Relaxed structures from a DFT study of gaseous CuFCl; name: chlorofluorocopper

They can include metastable forms and fragments. An ion may have rearranged or come apart. Learned potentials proposed many of the starting structures.

The neutral form of CuFCl (1 Cl, 1 Cu and 1 F atoms, doublet), relaxed in ωB97X-D3(BJ):
3
pbc="F F F"
Cu -0.055 0.064 0.083
F -0.854 1.04 1.268
Cl 0.909 -1.105 -1.351

The cation of CuFCl (1 Cl, 1 Cu and 1 F atoms, charge +1, triplet), relaxed in ωB97X-D3(BJ):
3
pbc="F F F"
Cu -0.088 0.105 0.127
F -0.885 1.037 1.284
Cl 0.973 -1.142 -1.411

The anion of CuFCl (1 Cl, 1 Cu and 1 F atoms, charge -1, singlet), relaxed in ωB97X-D3(BJ):
3
pbc="F F F"
Cu -0.054 0.056 0.067
F -1.022 1.051 1.256
Cl 1.076 -1.107 -1.324
